Relaxed structures from a DFT study of W substituting for Co at the Σ11 (113)[1-10] symmetric tilt grain boundary in fluorite CoSi2

They can include metastable forms and reference structures, such as a clean host or a free molecule. Learned potentials proposed many of the starting structures, and made any amorphous part.

A periodic cell (Co59Si120W), relaxed in r2SCAN with the first 26 atoms held:
180
Lattice="9.3966 6.233 0 -5.638 6.233 0 0 0 24.167" pbc="T T T"
Si -1.751 3.025 0.036
Si 1.753 2.995 0.038
Si 3.632 9.229 0.038
Si 0.128 9.258 0.036
Si -3.774 4.719 1.103
Si 3.744 4.719 1.103
Si 0.012 4.784 1.135
Si 1.891 11.017 1.135
Si -1.89 6.442 1.382
Si 5.627 6.442 1.382
Si 0.009 0.153 1.489
Si 1.889 6.386 1.489
Si 1.903 6.186 22.574
Si 3.783 12.419 22.574
Si -1.891 6.326 22.694
Si 5.626 6.326 22.694
Co -0.003 2.228 22.853
Co 1.876 8.461 22.853
Si -3.765 4.527 23.04
Si 3.752 4.527 23.04
Si -0.001 4.692 23.037
Si 1.878 10.925 23.037
Co -3.831 6.83 24.094
Co 3.687 6.83 24.094
Co 0.06 6.886 24.142
Co 7.578 6.886 24.142
Co 1.869 4.041 2.047
Co -1.874 4.106 2.025
Co 5.645 4.107 2.026
Co 3.749 10.277 2.051
Si 1.883 1.766 2.288
Si 0 8.031 2.281
Si 3.76 8 2.287
Si 7.51 8.03 2.284
Si -0.015 3.485 3.279
Si 3.766 3.486 3.266
Si 1.868 9.724 3.284
Si 5.646 9.721 3.269
Co -0.006 1.21 3.474
Co -1.872 7.442 3.451
Co 1.876 7.446 3.48
Co 5.635 7.442 3.461
Si -1.887 5.198 4.041
Si 1.878 5.186 4.034
Si 5.641 5.198 4.041
Si 3.754 11.424 4.04
Si -3.757 6.876 4.708
Si -0.006 6.885 4.738
Si 3.759 6.877 4.723
Si 7.511 6.89 4.735
Co -3.759 4.628 5.24
Co -0.015 4.631 5.236
Co 3.764 4.619 5.234
Co 1.875 10.868 5.256
Si -0.014 2.324 5.545
Si -1.873 8.547 5.539
Si 1.882 8.557 5.533
Si 5.638 8.557 5.545
Si -1.887 4.049 6.427
Si 1.865 4.039 6.39
Si 5.634 4.067 6.422
Si 3.765 10.289 6.412
Co 1.871 1.735 6.713
Co 3.756 7.976 6.746
Co 0.015 7.993 6.769
Co 7.509 7.985 6.764
Si -3.772 5.726 7.238
Si -0.026 5.719 7.212
Si 3.775 5.724 7.201
Si 7.515 5.74 7.233
Si 0.002 1.182 7.941
Si -1.908 7.399 7.928
Si 1.886 7.409 7.918
Si 5.635 7.408 7.947
Co 1.871 5.18 8.433
Co -1.899 5.169 8.507
Co 5.645 5.162 8.541
Co 3.758 11.393 8.51
Si 1.861 2.842 8.659
Si -1.907 2.885 8.732
Si -0.04 9.073 8.694
Si 3.763 9.099 8.671
Si 3.728 4.485 9.485
Si -0.075 4.582 9.614
Si -3.695 4.603 9.703
Si 1.906 11.007 9.663
Co 0.016 2.333 9.99
Co -1.932 8.462 9.974
Co 5.564 8.516 10.005
Si 1.914 6.318 10.377
Si -0.001 0.072 10.517
Si -1.902 6.105 10.649
Si 5.61 6.313 10.601
Co 1.852 4.072 10.744
Si 0.045 7.618 10.757
Co 3.743 10.196 10.767
Si 3.606 7.827 10.909
Si 1.871 1.577 10.967
W 5.699 3.849 11.011
Si 7.513 7.968 10.956
Si 0.127 3.286 12.127
Co -3.82 5.603 12.061
Co 7.609 5.723 12.069
Si 5.545 9.49 12.12
Si 3.542 3.286 12.164
Co 0.033 5.698 12.161
Co 3.767 5.612 12.252
Si 2.105 9.599 12.276
Si 0.035 7.965 13.071
Si 1.858 1.477 13.23
Si 3.748 7.711 13.222
Si 7.528 7.81 13.195
Si -1.852 6.097 13.507
Si 1.858 6.146 13.633
Si 5.668 6.071 13.554
Si 3.75 12.366 13.611
Co -1.891 8.392 14.118
Co 5.621 8.424 14.118
Co 0.007 2.237 14.151
Co 1.903 8.454 14.187
Si -3.751 4.495 14.379
Si 0.003 4.528 14.385
Si 3.741 4.484 14.436
Si 1.905 10.74 14.481
Si -1.889 2.791 15.371
Si 1.888 2.789 15.388
Si -0.017 9.002 15.367
Si 3.785 9.016 15.405
Co -1.884 5.066 15.56
Co 1.873 5.058 15.623
Co 5.643 5.053 15.588
Co 3.784 11.302 15.61
Si 0.008 1.087 16.147
Si -1.872 7.305 16.143
Si 5.635 7.306 16.138
Si 1.878 7.303 16.159
Si -0.013 5.618 16.832
Si 7.524 5.626 16.845
Si -3.742 5.612 16.86
Si 3.767 5.608 16.856
Co 7.517 7.875 17.341
Co 1.89 1.634 17.355
Co -0.004 7.87 17.353
Co 3.767 7.862 17.366
Si -1.885 3.945 17.647
Si 1.882 3.933 17.666
Si 5.635 3.936 17.657
Si 3.773 10.169 17.664
Si 0.002 2.204 18.524
Si -1.876 8.432 18.541
Si 1.88 8.436 18.526
Si 5.647 8.431 18.54
Co -0.004 4.509 18.829
Co 1.885 10.743 18.828
Co -3.751 4.493 18.872
Co 3.762 4.494 18.869
Si 3.753 6.748 19.35
Si -3.763 6.75 19.342
Si 0.007 6.751 19.341
Si 7.526 6.755 19.337
Si 1.873 5.06 20.047
Si 3.758 11.294 20.05
Si -1.871 5.063 20.056
Si 5.648 5.061 20.051
Co 0.001 1.074 20.593
Co -1.876 7.298 20.597
Co 1.878 7.307 20.596
Co 5.643 7.295 20.596
Si -0.008 3.389 20.768
Si 3.765 3.352 20.834
Si 1.874 9.622 20.769
Si 5.646 9.583 20.834
Si 1.951 1.627 21.77
Si -0.08 7.881 21.79
Si 3.831 7.859 21.77
Si 7.439 7.88 21.789
Co 1.85 3.91 22.085
Co -1.854 3.96 22.102
Co 5.663 3.961 22.1
Co 3.729 10.141 22.087

A periodic cell (Co59Si120W), relaxed in r2SCAN with the first 26 atoms held:
180
Lattice="9.3966 6.233 0 -5.638 6.233 0 0 0 24.167" pbc="T T T"
Si -1.751 3.025 0.036
Si 1.753 2.995 0.038
Si 3.632 9.229 0.038
Si 0.128 9.258 0.036
Si -3.774 4.719 1.103
Si 3.744 4.719 1.103
Si 0.012 4.784 1.135
Si 1.891 11.017 1.135
Si -1.89 6.442 1.382
Si 5.627 6.442 1.382
Si 0.009 0.153 1.489
Si 1.889 6.386 1.489
Si 1.903 6.186 22.574
Si 3.783 12.419 22.574
Si -1.891 6.326 22.694
Si 5.626 6.326 22.694
Co -0.003 2.228 22.853
Co 1.876 8.461 22.853
Si -3.765 4.527 23.04
Si 3.752 4.527 23.04
Si -0.001 4.692 23.037
Si 1.878 10.925 23.037
Co -3.831 6.83 24.094
Co 3.687 6.83 24.094
Co 0.06 6.886 24.142
Co 7.578 6.886 24.142
Co -1.872 4.11 2.028
Co 5.644 4.108 2.028
Co 1.869 4.044 2.05
Co 3.749 10.277 2.051
Si 1.883 1.766 2.284
Si -0.002 8.031 2.281
Si 3.761 7.999 2.283
Si 7.518 8.033 2.284
Si -0.013 3.492 3.287
Si 3.767 3.485 3.265
Si 1.867 9.725 3.283
Si 5.649 9.721 3.267
Co -1.875 7.442 3.447
Co 5.643 7.442 3.445
Co -0.001 1.216 3.478
Co 1.875 7.448 3.477
Si -1.875 5.201 4.048
Si 1.873 5.195 4.037
Si 5.639 5.2 4.045
Si 3.76 11.428 4.04
Si -3.753 6.881 4.718
Si -0.007 6.894 4.738
Si 3.765 6.877 4.71
Si 7.513 6.894 4.736
Co -3.752 4.63 5.24
Co 3.752 4.626 5.231
Co 1.88 10.871 5.249
Co -0.003 4.64 5.257
Si -0.001 2.333 5.545
Si -1.875 8.555 5.537
Si 1.871 8.563 5.54
Si 5.645 8.557 5.533
Si -1.88 4.072 6.438
Si 1.878 4.055 6.419
Si 5.632 4.054 6.407
Si 3.762 10.286 6.406
Co 1.882 1.747 6.722
Co 3.758 7.978 6.705
Co 7.519 8.005 6.748
Co -0.003 7.999 6.757
Si -3.759 5.74 7.231
Si 0.005 5.741 7.249
Si 3.738 5.736 7.216
Si 7.523 5.748 7.235
Si -0.001 1.201 7.944
Si 1.885 7.411 7.917
Si 5.637 7.435 7.934
Si -1.884 7.436 7.954
Co 5.612 5.191 8.443
Co -1.884 5.207 8.506
Co 1.883 5.171 8.5
Co 3.767 11.407 8.471
Si 3.764 9.091 8.648
Si -1.879 2.91 8.721
Si 1.901 2.865 8.665
Si -0.006 9.131 8.735
Si 1.804 10.809 9.579
Si -3.689 4.614 9.679
Si 3.835 4.6 9.668
Si -0.069 4.655 9.677
Co 0.04 2.39 9.965
Co -1.897 8.525 10.021
Co 1.914 8.508 9.954
Co 5.622 8.556 9.967
Si -0.014 0.088 10.416
Si 5.639 6.217 10.495
Si 1.872 6.274 10.5
Si -1.885 6.161 10.617
Co 3.766 10.192 10.719
Co 1.891 4.012 10.769
Si 1.865 1.572 10.947
Si 3.779 7.791 10.937
Si 0.013 7.924 10.947
Si 7.528 7.986 10.935
Co 0.055 5.645 12.007
W 7.575 5.586 12.017
Si 3.649 3.24 12.122
Si 0.069 3.267 12.114
Co -3.849 5.62 12.062
Co 3.678 5.619 12.071
Si 1.921 9.34 12.127
Si 5.55 9.484 12.105
Si 1.853 1.514 13.219
Si 0.02 7.745 13.192
Si 3.758 7.72 13.224
Si 7.518 7.846 13.208
Si -1.89 6.057 13.459
Si 1.877 6.07 13.562
Si 5.626 6.105 13.604
Si 3.759 12.403 13.689
Co -1.88 8.383 14.108
Co 5.614 8.456 14.142
Co 0.012 2.266 14.167
Co 1.892 8.35 14.181
Si -3.776 4.505 14.385
Si -0.004 4.53 14.371
Si 3.769 4.458 14.388
Si 1.879 10.666 14.422
Si -1.895 2.786 15.384
Si 1.907 2.772 15.389
Si -0.004 8.994 15.367
Si 3.748 9.016 15.394
Co -1.886 5.068 15.538
Co 1.89 5.039 15.58
Co 5.621 5.037 15.605
Co 3.768 11.29 15.639
Si -0.009 1.081 16.148
Si -1.88 7.303 16.145
Si 5.638 7.298 16.138
Si 1.881 7.28 16.181
Si -0.005 5.606 16.814
Si 7.505 5.616 16.829
Si -3.742 5.605 16.855
Si 3.756 5.592 16.863
Co 7.51 7.87 17.347
Co 1.881 1.624 17.353
Co 3.762 7.848 17.36
Co -0.004 7.856 17.352
Si -1.886 3.944 17.64
Si 1.884 3.927 17.653
Si 5.629 3.921 17.667
Si 3.764 10.149 17.674
Si -0.003 2.198 18.525
Si -1.879 8.423 18.538
Si 1.878 8.431 18.529
Si 5.64 8.425 18.54
Co -0.003 4.508 18.817
Co 1.879 10.739 18.828
Co -3.751 4.489 18.868
Co 3.752 4.485 18.875
Si -3.767 6.745 19.342
Si 0.006 6.749 19.344
Si 3.753 6.741 19.35
Si 7.523 6.751 19.336
Si 1.868 5.057 20.049
Si 3.756 11.292 20.046
Si -1.871 5.058 20.05
Si 5.642 5.058 20.05
Co 0 1.074 20.595
Co -1.879 7.292 20.597
Co 1.88 7.306 20.596
Co 5.641 7.294 20.599
Si 3.763 3.346 20.837
Si -0.008 3.39 20.765
Si 1.873 9.621 20.768
Si 5.645 9.581 20.834
Si 1.951 1.623 21.772
Si -0.08 7.878 21.789
Si 3.831 7.857 21.774
Si 7.438 7.881 21.787
Co 1.849 3.907 22.086
Co -1.854 3.961 22.1
Co 5.663 3.959 22.1
Co 3.729 10.142 22.084

A periodic cell (Co59Si120W), relaxed in r2SCAN with the first 26 atoms held:
180
Lattice="9.3966 6.233 0 -5.638 6.233 0 0 0 24.167" pbc="T T T"
Si -1.751 3.025 0.036
Si 1.753 2.995 0.038
Si 3.632 9.229 0.038
Si 0.128 9.258 0.036
Si -3.774 4.719 1.103
Si 3.744 4.719 1.103
Si 0.012 4.784 1.135
Si 1.891 11.017 1.135
Si -1.89 6.442 1.382
Si 5.627 6.442 1.382
Si 0.009 0.153 1.489
Si 1.889 6.386 1.489
Si 1.903 6.186 22.574
Si 3.783 12.419 22.574
Si -1.891 6.326 22.694
Si 5.626 6.326 22.694
Co -0.003 2.228 22.853
Co 1.876 8.461 22.853
Si -3.765 4.527 23.04
Si 3.752 4.527 23.04
Si -0.001 4.692 23.037
Si 1.878 10.925 23.037
Co -3.831 6.83 24.094
Co 3.687 6.83 24.094
Co 0.06 6.886 24.142
Co 7.578 6.886 24.142
Co -1.874 4.108 2.028
Co 5.645 4.109 2.029
Co 1.87 4.045 2.051
Co 3.75 10.277 2.05
Si 1.882 1.766 2.284
Si -0.001 8.032 2.281
Si 3.761 8 2.285
Si 7.515 8.032 2.282
Si -0.013 3.489 3.281
Si 3.769 3.49 3.269
Si 1.869 9.722 3.283
Si 5.648 9.723 3.272
Co -1.873 7.443 3.446
Co 5.641 7.443 3.448
Co -0.004 1.214 3.477
Co 1.876 7.447 3.477
Si -1.881 5.201 4.045
Si 1.876 5.194 4.041
Si 5.639 5.2 4.048
Si 3.76 11.428 4.039
Si -3.753 6.88 4.709
Si -0.004 6.891 4.737
Si 3.763 6.881 4.715
Si 7.51 6.892 4.737
Co -3.758 4.631 5.247
Co -0.007 4.636 5.246
Co 3.757 4.628 5.243
Co 1.885 10.871 5.247
Si -0.004 2.331 5.542
Si -1.875 8.554 5.533
Si 1.876 8.565 5.542
Si 5.641 8.557 5.539
Si 1.875 4.046 6.406
Si -1.882 4.065 6.434
Si 5.64 4.057 6.414
Si 3.76 10.292 6.421
Co 1.877 1.739 6.71
Co 3.753 7.981 6.717
Co 0.002 7.997 6.754
Co 7.519 8.003 6.753
Si -3.764 5.73 7.246
Si 0.004 5.738 7.234
Si 3.746 5.739 7.233
Si 7.538 5.748 7.23
Si 0.002 1.191 7.939
Si -1.883 7.411 7.914
Si 5.629 7.44 7.937
Si 1.885 7.428 7.95
Co 5.651 5.205 8.449
Co -1.871 5.19 8.499
Co 1.867 5.159 8.477
Co 3.76 11.413 8.511
Si 1.882 2.836 8.659
Si -1.876 2.903 8.726
Si -0.014 9.14 8.725
Si 3.757 9.102 8.656
Si 3.838 4.549 9.588
Si -3.679 4.624 9.687
Si -0.067 4.598 9.67
Si 1.808 10.892 9.665
Co 0.015 2.313 9.989
Co -1.899 8.445 9.972
Co 1.886 8.633 9.976
Co 5.614 8.563 9.976
Si 1.852 6.315 10.419
Si -0.033 0.057 10.497
Si 5.659 6.212 10.526
Si -1.85 6.125 10.619
Co 1.883 3.949 10.717
Co 3.764 10.235 10.771
Si 1.88 1.537 10.933
Si 3.748 7.837 10.91
Si 0.018 7.931 10.943
Si 7.504 7.96 10.949
W 3.679 5.549 12.042
Co -3.804 5.602 12.04
Co 0.106 5.629 12.007
Co 7.614 5.673 12.007
Si 3.709 3.067 12.126
Si 0.135 3.249 12.109
Si 1.977 9.517 12.124
Si 5.548 9.473 12.114
Si 1.874 1.457 13.219
Si 0.017 7.757 13.193
Si 3.745 7.797 13.234
Si 7.519 7.786 13.185
Si -1.85 6.004 13.44
Si 5.659 6.111 13.585
Si 3.747 12.34 13.566
Si 1.851 6.168 13.688
Co 0.013 2.201 14.127
Co 5.641 8.444 14.141
Co -1.887 8.274 14.157
Co 1.869 8.497 14.156
Si 3.753 4.388 14.424
Si -3.759 4.495 14.374
Si 0.009 4.478 14.386
Si 1.859 10.761 14.387
Si -1.87 2.774 15.37
Si 1.893 2.76 15.38
Si -0.027 9.002 15.376
Si 3.765 9.011 15.398
Co -1.877 5.051 15.54
Co 1.866 5.038 15.628
Co 5.629 5.045 15.603
Co 3.754 11.29 15.569
Si 0.002 1.071 16.136
Si 1.885 7.306 16.144
Si 5.627 7.297 16.139
Si -1.881 7.278 16.195
Si -3.756 5.592 16.835
Si -0.015 5.607 16.834
Si 7.517 5.614 16.832
Si 3.757 5.601 16.853
Co 7.517 7.863 17.337
Co 1.876 1.614 17.36
Co 0.001 7.858 17.354
Co 3.761 7.86 17.357
Si -1.886 3.934 17.639
Si 3.763 10.167 17.649
Si 1.883 3.91 17.672
Si 5.631 3.926 17.663
Si -0.005 2.196 18.525
Si -1.88 8.424 18.542
Si 1.882 8.429 18.529
Si 5.641 8.423 18.534
Co -0.007 4.503 18.826
Co 1.884 10.737 18.826
Co -3.757 4.489 18.856
Co 3.759 4.487 18.869
Si -3.768 6.743 19.349
Si 0.008 6.745 19.344
Si 3.75 6.745 19.343
Si 7.523 6.749 19.334
Si 1.871 5.057 20.046
Si 5.646 5.059 20.049
Si 3.757 11.29 20.045
Si -1.876 5.056 20.051
Co -0.004 1.071 20.595
Co -1.877 7.292 20.597
Co 1.878 7.304 20.598
Co 5.642 7.295 20.595
Si 3.764 3.347 20.836
Si -0.01 3.386 20.768
Si 1.873 9.62 20.768
Si 5.643 9.584 20.828
Si 1.95 1.624 21.77
Si -0.081 7.88 21.79
Si 3.832 7.859 21.768
Si 7.437 7.878 21.789
Co 1.85 3.908 22.085
Co -1.855 3.959 22.1
Co 5.663 3.961 22.099
Co 3.73 10.142 22.085

A slab (Co59Si120W, net moment 1.3 μB), relaxed in r2SCAN with the first 26 atoms held:
180
Lattice="9.3966 6.233 0 -5.638 6.233 0 0 0 36.9" pbc="T T F"
Si 1.898 6.158 16.86
Si 3.777 12.391 16.86
Si -1.894 6.297 16.988
Si 5.623 6.297 16.988
Co -0.006 2.196 17.152
Co 1.874 8.429 17.152
Si -3.769 4.502 17.34
Si 3.748 4.502 17.34
Si -0.004 4.662 17.339
Si 1.875 10.895 17.339
Co -3.834 6.801 18.39
Co 3.683 6.801 18.39
Co 0.057 6.857 18.439
Co 7.574 6.857 18.439
Si -1.757 2.994 18.504
Si 1.75 2.966 18.503
Si 0.123 9.226 18.504
Si 3.63 9.199 18.503
Si -3.775 4.689 19.567
Si 3.742 4.689 19.567
Si 0.009 4.753 19.599
Si 1.889 10.986 19.599
Si -1.894 6.41 19.857
Si 5.624 6.41 19.857
Si 0.006 0.122 19.954
Si 1.886 6.355 19.954
Si -0.045 3.308 6.502
Si 1.834 9.542 6.503
Co 0.043 5.593 6.836
Co 7.56 5.593 6.836
Si 0.108 7.901 7.226
Si 7.625 7.901 7.226
Si 1.734 1.738 7.258
Si 3.613 7.971 7.258
Si -1.783 6.137 7.973
Si 5.734 6.137 7.973
Si -5.604 6.228 7.971
Si 1.913 6.228 7.971
Co -1.922 8.365 8.243
Co 5.595 8.365 8.243
Co -0.018 2.237 8.615
Co 1.861 8.47 8.615
Si -3.781 4.382 8.699
Si 3.736 4.382 8.699
Si 0.026 4.478 8.771
Si 1.906 10.711 8.771
Si -1.976 2.723 9.588
Si 1.93 2.734 9.624
Si -0.096 8.956 9.588
Si 3.81 8.968 9.623
Co -1.923 5.004 9.905
Co 1.918 5.004 9.946
Co 5.595 5.004 9.905
Co 3.797 11.237 9.946
Si -1.896 7.276 10.335
Si 5.621 7.276 10.334
Si -0.006 0.996 10.457
Si 1.873 7.229 10.457
Si -0.016 5.571 11.121
Si 7.501 5.571 11.121
Si -3.75 5.572 11.176
Si 3.768 5.572 11.176
Co 1.9 1.593 11.616
Co -0.039 7.819 11.599
Co 3.779 7.826 11.616
Co 7.478 7.819 11.599
Si -1.895 3.874 11.955
Si 1.89 3.88 11.966
Si 5.622 3.874 11.955
Si 3.769 10.113 11.966
Si -0.013 2.16 12.794
Si -1.883 8.397 12.834
Si 1.866 8.393 12.794
Si 5.634 8.397 12.834
Co -0.008 4.467 13.111
Co 1.871 10.7 13.11
Co -3.758 4.452 13.177
Co 3.759 4.452 13.177
Si -3.767 6.714 13.622
Si 0 6.715 13.613
Si 3.751 6.714 13.621
Si 7.517 6.715 13.614
Si -1.875 5.024 14.346
Si 1.865 5.026 14.338
Si 5.642 5.024 14.346
Si 3.744 11.259 14.338
Co -0.007 1.048 14.875
Co -1.88 7.261 14.885
Co 1.873 7.281 14.874
Co 5.637 7.261 14.885
Si 3.762 3.315 15.136
Si -0.011 3.357 15.059
Si 5.642 9.548 15.136
Si 1.869 9.591 15.059
Si 1.946 1.595 16.058
Si 3.825 7.829 16.057
Si -0.081 7.851 16.074
Si 7.436 7.85 16.076
Co -1.856 3.93 16.4
Co 1.845 3.88 16.38
Co 5.661 3.929 16.4
Co 3.724 10.113 16.381
Co 1.867 4.018 20.52
Co -1.872 4.084 20.505
Co 5.637 4.076 20.498
Co 3.748 10.247 20.517
Si 1.88 1.74 20.767
Si -0.015 7.999 20.755
Si 3.753 7.97 20.753
Si 7.521 8.003 20.755
Si 1.864 9.682 21.735
Si 5.648 9.697 21.741
Si -0.01 3.466 21.774
Si 3.758 3.46 21.757
Co -1.883 7.412 21.94
Co 1.862 7.404 21.945
Co 5.643 7.411 21.91
Co 0.001 1.185 21.959
Si -1.868 5.171 22.534
Si 1.87 5.151 22.521
Si 5.618 5.164 22.52
Si 3.758 11.402 22.502
Si 3.765 6.825 23.14
Si -3.757 6.867 23.238
Si -0.013 6.855 23.222
Si 7.512 6.857 23.212
Co -3.748 4.609 23.723
Co 1.863 10.83 23.694
Co 0.011 4.602 23.763
Co 3.739 4.589 23.75
Si -0.01 2.295 24.034
Si -1.895 8.52 24.041
Si 1.855 8.534 23.992
Si 5.656 8.525 23.995
Si 3.749 10.239 24.826
Si -1.883 4.012 24.912
Si 5.639 4.009 24.905
Si 1.873 4.064 24.983
Co 3.76 7.914 25.112
Co -0.006 7.959 25.248
Co 7.515 7.958 25.241
Co 1.855 1.76 25.276
Si -3.776 5.729 25.711
Si 0.019 5.712 25.741
Si 3.766 5.688 25.735
Si 7.523 5.702 25.677
Si 1.903 7.403 26.338
Si 5.618 7.352 26.398
Si -0.034 1.146 26.485
Si -1.886 7.393 26.466
Co 3.71 11.339 26.91
Co -1.85 5.139 26.953
Co 5.705 5.094 26.969
Si 3.72 9.091 27.012
Si 1.824 2.852 27.228
Co 1.86 5.291 27.171
Si -1.978 2.813 27.255
Si 0.042 9.013 27.291
Si -3.723 4.556 28.011
Si 3.822 4.552 28.048
Si -0.114 4.441 28.142
Si 1.842 10.612 28.15
Co 5.395 8.519 28.329
Co -1.929 8.559 28.434
Co -0.109 2.222 28.527
W 2.125 8.083 28.732
Si 0.016 0.014 28.933
Si 5.564 6.278 28.937
Si -1.882 6.292 28.97
Co 3.788 10.235 29.248
Co 1.862 3.81 29.308
Si 1.204 5.949 29.501
Si 7.312 7.93 29.543
Si 1.836 1.573 29.652
Si -0.137 8.112 29.662
Co 3.495 5.817 29.881
Co -3.739 5.578 29.998
Si 4.106 8.008 30.248
Si 3.877 3.669 30.446
Si 5.83 9.593 30.522

A slab (Co59Si120W, net moment 0.7 μB), relaxed in r2SCAN with the first 26 atoms held:
180
Lattice="9.3966 6.233 0 -5.638 6.233 0 0 0 36.9" pbc="T T F"
Si 1.898 6.158 16.86
Si 3.777 12.391 16.86
Si -1.894 6.297 16.988
Si 5.623 6.297 16.988
Co -0.006 2.196 17.152
Co 1.874 8.429 17.152
Si -3.769 4.502 17.34
Si 3.748 4.502 17.34
Si -0.004 4.662 17.339
Si 1.875 10.895 17.339
Co -3.834 6.801 18.39
Co 3.683 6.801 18.39
Co 0.057 6.857 18.439
Co 7.574 6.857 18.439
Si -1.757 2.994 18.504
Si 1.75 2.966 18.503
Si 0.123 9.226 18.504
Si 3.63 9.199 18.503
Si -3.775 4.689 19.567
Si 3.742 4.689 19.567
Si 0.009 4.753 19.599
Si 1.889 10.986 19.599
Si -1.894 6.41 19.857
Si 5.624 6.41 19.857
Si 0.006 0.122 19.954
Si 1.886 6.355 19.954
Si -0.045 3.308 6.502
Si 1.834 9.541 6.503
Co 0.043 5.592 6.836
Co 7.56 5.592 6.836
Si 0.107 7.9 7.226
Si 7.625 7.9 7.226
Si 1.734 1.738 7.258
Si 3.613 7.971 7.259
Si -1.783 6.137 7.973
Si 5.734 6.137 7.973
Si -5.604 6.227 7.971
Si 1.913 6.227 7.971
Co -1.922 8.365 8.243
Co 5.595 8.365 8.243
Co -0.018 2.236 8.614
Co 1.861 8.469 8.615
Si -3.781 4.382 8.699
Si 3.736 4.382 8.699
Si 0.026 4.477 8.771
Si 1.905 10.71 8.771
Si -1.975 2.722 9.588
Si 1.93 2.734 9.624
Si -0.096 8.955 9.588
Si 3.81 8.967 9.624
Co -1.923 5.003 9.906
Co 1.917 5.003 9.946
Co 5.594 5.003 9.905
Co 3.797 11.236 9.946
Si -1.897 7.275 10.334
Si 5.621 7.275 10.334
Si -0.006 0.996 10.456
Si 1.873 7.228 10.457
Si -0.017 5.571 11.121
Si 7.5 5.571 11.121
Si -3.75 5.572 11.176
Si 3.767 5.572 11.176
Co 1.9 1.592 11.617
Co -0.039 7.818 11.599
Co 3.779 7.826 11.616
Co 7.478 7.818 11.599
Si -1.896 3.873 11.955
Si 1.89 3.879 11.967
Si 5.621 3.873 11.955
Si 3.769 10.113 11.966
Si -0.014 2.16 12.794
Si -1.883 8.397 12.834
Si 1.866 8.393 12.794
Si 5.634 8.396 12.834
Co -0.008 4.466 13.111
Co 1.871 10.699 13.11
Co -3.758 4.452 13.177
Co 3.759 4.452 13.177
Si -3.767 6.714 13.622
Si 0 6.715 13.613
Si 3.751 6.714 13.621
Si 7.517 6.715 13.613
Si -1.876 5.024 14.346
Si 1.865 5.026 14.338
Si 5.642 5.024 14.346
Si 3.744 11.259 14.338
Co -0.007 1.048 14.874
Co -1.88 7.261 14.885
Co 1.873 7.281 14.874
Co 5.638 7.261 14.885
Si 3.762 3.315 15.136
Si -0.011 3.357 15.059
Si 5.642 9.547 15.136
Si 1.869 9.59 15.059
Si 1.946 1.594 16.058
Si 3.825 7.828 16.057
Si -0.081 7.85 16.075
Si 7.436 7.85 16.076
Co -1.856 3.929 16.4
Co 1.845 3.88 16.38
Co 5.661 3.929 16.4
Co 3.725 10.113 16.381
Co 1.869 4.016 20.518
Co -1.874 4.081 20.501
Co 5.639 4.077 20.499
Co 3.748 10.247 20.515
Si 1.881 1.737 20.759
Si -0.01 7.999 20.76
Si 3.756 7.97 20.759
Si 7.516 8.002 20.757
Si 1.865 9.683 21.741
Si 5.644 9.689 21.737
Si -0.01 3.46 21.754
Si 3.762 3.462 21.752
Co 0.002 1.183 21.949
Co -1.885 7.415 21.936
Co 1.872 7.411 21.949
Co 5.638 7.411 21.924
Si -1.879 5.173 22.527
Si 1.877 5.161 22.513
Si 5.624 5.168 22.522
Si 3.76 11.4 22.505
Si 3.76 6.844 23.19
Si -3.759 6.858 23.228
Si -0.008 6.863 23.224
Si 7.515 6.859 23.213
Co -3.762 4.592 23.71
Co 0.009 4.606 23.722
Co 3.745 4.597 23.736
Co 1.876 10.834 23.695
Si -0.001 2.302 24.011
Si -1.889 8.524 24.035
Si 1.863 8.535 24.014
Si 5.63 8.521 24.017
Si -1.876 4.025 24.88
Si 1.873 4.041 24.935
Si 5.643 4.026 24.889
Si 3.748 10.24 24.866
Co 3.724 7.93 25.2
Co 0.006 7.973 25.243
Co 7.537 7.976 25.222
Co 1.85 1.734 25.254
Si -3.758 5.713 25.688
Si 0.055 5.729 25.7
Si 3.727 5.704 25.732
Si 7.54 5.723 25.674
Si -1.881 7.426 26.448
Si 5.638 7.402 26.386
Si -0.039 1.162 26.503
Si 1.863 7.398 26.495
Co -1.813 5.181 26.888
Co 5.687 5.176 26.902
Co 3.74 11.367 26.912
Co 1.851 5.135 27.044
Si 3.701 9.068 27.136
Si 1.79 2.781 27.197
Si -1.873 2.859 27.225
Si -0.007 9.107 27.238
Si -3.685 4.588 27.97
Si 3.906 4.674 28.082
Si 1.834 10.79 28.117
Si -0.165 4.556 28.213
Co 5.569 8.593 28.283
Co -1.942 8.59 28.414
Co 1.874 8.551 28.506
Co -0.087 2.26 28.607
Si 0.014 0.036 28.921
Si -1.887 6.321 28.937
Si 5.697 6.331 28.951
Si 1.888 6.405 29.14
Co 3.797 10.199 29.2
W 1.894 3.955 29.399
Si 7.359 7.999 29.571
Si -0.068 8.053 29.553
Si 3.819 7.952 29.681
Si 1.86 1.563 29.814
Co -3.762 5.598 29.952
Co 3.866 5.738 30.066
Si 5.778 9.657 30.412
Si 4.134 3.543 30.483
